Relaxed crystal structures

Li6Nd(BO3)3 (P21/c), relaxed in r2SCAN:
{"group": "P2_1/c", "cell": {"a": 7.275, "b": 16.53, "c": 6.745, "beta": 105.49}, "sites": [["Li", "4e", 0.047, 0.0295, 0.1704], ["Li", "4e", 0.0563, 0.7028, 0.0524], ["Li", "4e", 0.1925, 0.5341, 0.0552], ["Li", "4e", 0.212, 0.2052, 0.8684], ["Li", "4e", 0.3598, 0.0503, 0.9219], ["Li", "4e", 0.4282, 0.0029, 0.3249], ["Nd", "4e", 0.4193, 0.6893, 0.8483], ["B", "4e", 0.0559, 0.6128, 0.6868], ["B", "4e", 0.2098, 0.1183, 0.4964], ["B", "4e", 0.4172, 0.6335, 0.3385], ["O", "4e", 0.0344, 0.0859, 0.4113], ["O", "4e", 0.0692, 0.6953, 0.7212], ["O", "4e", 0.1068, 0.0753, 0.9247], ["O", "4e", 0.2183, 0.5667, 0.7705], ["O", "4e", 0.2324, 0.1996, 0.5496], ["O", "4e", 0.3413, 0.6821, 0.1692], ["O", "4e", 0.3739, 0.0713, 0.5369], ["O", "4e", 0.4175, 0.5518, 0.3243], ["O", "4e", 0.4987, 0.1721, 0.976]]}

Li2B4O7 (I41cd), relaxed in r2SCAN:
{"group": "I4_1cd", "cell": {"a": 9.443, "c": 10.47}, "sites": [["Li", "16b", 0.1569, 0.1726, 0.8519], ["B", "16b", 0.1683, 0.0854, 0.2111], ["B", "16b", 0.9479, 0.1127, 0.0927], ["O", "16b", 0.2808, 0.1363, 0.2771], ["O", "16b", 0.0688, 0.1778, 0.1653], ["O", "16b", 0.1562, 0.9421, 0.1908], ["O", "8a", 0, 0, 0.0132]]}

Li5NdB16O28 (P1), relaxed in r2SCAN:
{"group": "P1", "cell": {"a": 9.805, "b": 9.903, "c": 8.451, "alpha": 55.29, "beta": 56.15, "gamma": 92.28}, "sites": [["Nd", "1a", 0.295, 0.315, 0.71], ["Li", "1a", 0.9939, 0.9688, 0.6529], ["Li", "1a", 0.7846, 0.501, 0.7109], ["Li", "1a", 0.5315, 0.8675, 0.6163], ["Li", "1a", 0.2293, 0.7117, 0.1631], ["Li", "1a", 0.5486, 0.0299, 0.1836], ["B", "1a", 0.9934, 0.8969, 0.3508], ["B", "1a", 0.657, 0.7498, 0.3448], ["B", "1a", 0.5158, 0.2214, 0.8454], ["B", "1a", 0.6491, 0.88, 0.8584], ["B", "1a", 0.5089, 0.229, 0.3359], ["B", "1a", 0.1662, 0.3658, 0.3536], ["B", "1a", 0.9963, 0.4114, 0.8568], ["B", "1a", 0.1515, 0.7482, 0.8503], ["B", "1a", 0.9041, 0.0547, 0.1002], ["B", "1a", 0.9792, 0.8176, 0.1282], ["B", "1a", 0.5933, 0.1212, 0.6094], ["B", "1a", 0.8167, 0.2193, 0.607], ["B", "1a", 0.4031, 0.3103, 0.1068], ["B", "1a", 0.5041, 0.5347, 0.1035], ["B", "1a", 0.0834, 0.7435, 0.6118], ["B", "1a", 0.3031, 0.6617, 0.616], ["O", "1a", 0.0496, 0.8854, 0.4691], ["O", "1a", 0.4714, 0.6441, 0.4799], ["O", "1a", 0.4082, 0.2826, -0.0514], ["O", "1a", 0.6439, 0.7118, -0.0335], ["O", "1a", 0.5558, 0.1198, 0.4656], ["O", "1a", 0.9997, 0.3621, 0.4581], ["O", "1a", 0.9348, 0.245, -0.0761], ["O", "1a", 0.1252, 0.7835, -0.0043], ["O", "1a", 0.9634, 0.0446, 0.234], ["O", "1a", 0.7841, 0.6948, 0.2724], ["O", "1a", 0.4568, 0.1564, 0.773], ["O", "1a", 0.7816, 0.0198, 0.779], ["O", "1a", 0.4655, 0.1878, 0.2342], ["O", "1a", 0.3055, 0.5031, 0.2737], ["O", "1a", 0.9476, 0.543, 0.7636], ["O", "1a", 0.3035, 0.7213, 0.74], ["O", "1a", 0.9751, 0.768, 0.3352], ["O", "1a", 0.7011, 0.9134, 0.293], ["O", "1a", 0.6706, 0.2291, 0.8067], ["O", "1a", 0.5299, 0.9127, 0.8192], ["O", "1a", 0.4982, 0.3759, 0.3144], ["O", "1a", 0.205, 0.2474, 0.3214], ["O", "1a", 0.1429, 0.4597, 0.8358], ["O", "1a", 0.0401, 0.7492, 0.8037], ["O", "1a", 1.0345, 1.0226, -0.0618], ["O", "1a", 0.782, 0.2508, 0.4498], ["O", "1a", 0.5384, 0.5088, -0.0651], ["O", "1a", 0.2823, 0.7864, 0.437]]}

Li5NdB16O28 (P1), relaxed in r2SCAN:
{"group": "P1", "cell": {"a": 9.752, "b": 9.801, "c": 8.345, "alpha": 56, "beta": 57.19, "gamma": 93.05}, "sites": [["Nd", "1a", 0.285, 0.31, 0.72], ["Li", "1a", 0.0193, 1.0116, 0.588], ["Li", "1a", 0.7839, 0.491, 0.6991], ["Li", "1a", 0.5376, 0.8927, 0.569], ["Li", "1a", 0.2523, 0.7405, 0.1373], ["Li", "1a", 0.767, 0.597, 0.1017], ["B", "1a", 0.9836, 0.8965, 0.3433], ["B", "1a", 0.6554, 0.7582, 0.3204], ["B", "1a", 0.5189, 0.2279, 0.8367], ["B", "1a", 0.664, 0.9009, 0.8283], ["B", "1a", 0.5015, 0.2382, 0.3272], ["B", "1a", 0.1709, 0.3927, 0.3212], ["B", "1a", 0.993, 0.412, 0.8469], ["B", "1a", 0.1577, 0.7579, 0.8283], ["B", "1a", 0.9034, 0.0575, 0.0848], ["B", "1a", 0.977, 0.8209, 0.1105], ["B", "1a", 0.5934, 0.1304, 0.5948], ["B", "1a", 0.8222, 0.2441, 0.5813], ["B", "1a", 0.4012, 0.3251, 0.0908], ["B", "1a", 0.5057, 0.5508, 0.0876], ["B", "1a", 0.0738, 0.7399, 0.6038], ["B", "1a", 0.3044, 0.6751, 0.5854], ["O", "1a", 0.0333, 0.8798, 0.4725], ["O", "1a", 0.4704, 0.6534, 0.4545], ["O", "1a", 0.4096, 0.2929, 0.9318], ["O", "1a", 0.6502, 0.7257, 0.9564], ["O", "1a", 0.5485, 0.1279, 0.4565], ["O", "1a", 1.0054, 0.3887, 0.43], ["O", "1a", 0.9355, 0.2467, 0.9093], ["O", "1a", 0.1255, 0.7873, 0.9833], ["O", "1a", 0.9703, 0.0546, 0.2117], ["O", "1a", 0.7836, 0.7035, 0.2332], ["O", "1a", 0.4534, 0.1523, 0.7747], ["O", "1a", 0.7988, 0.0463, 0.7381], ["O", "1a", 0.4413, 0.1939, 0.242], ["O", "1a", 0.312, 0.5223, 0.2516], ["O", "1a", 0.9318, 0.5362, 0.7707], ["O", "1a", 0.3094, 0.7387, 0.7064], ["O", "1a", 0.9573, 0.765, 0.3314], ["O", "1a", 0.7069, 0.9116, 0.2847], ["O", "1a", 0.684, 0.2586, 0.7711], ["O", "1a", 0.5455, 0.9271, 0.7859], ["O", "1a", 0.5099, 0.3964, 0.2954], ["O", "1a", 0.2059, 0.2779, 0.2791], ["O", "1a", 0.1444, 0.4682, 0.8173], ["O", "1a", 0.0347, 0.7477, 0.797], ["O", "1a", 0.0328, 0.0237, 0.9236], ["O", "1a", 0.7794, 0.2708, 0.4283], ["O", "1a", 0.5394, 0.5212, 0.9229], ["O", "1a", 0.2627, 0.7787, 0.4289]]}

B6O (R-3m), relaxed in r2SCAN:
{"group": "R-3m", "cell": {"a": 5.372, "c": 12.28}, "sites": [["B", "18h", 0.1104, 0.8896, 0.8875], ["B", "18h", 0.1752, 0.8248, 0.0263], ["O", "6c", 0, 0, 0.378]]}
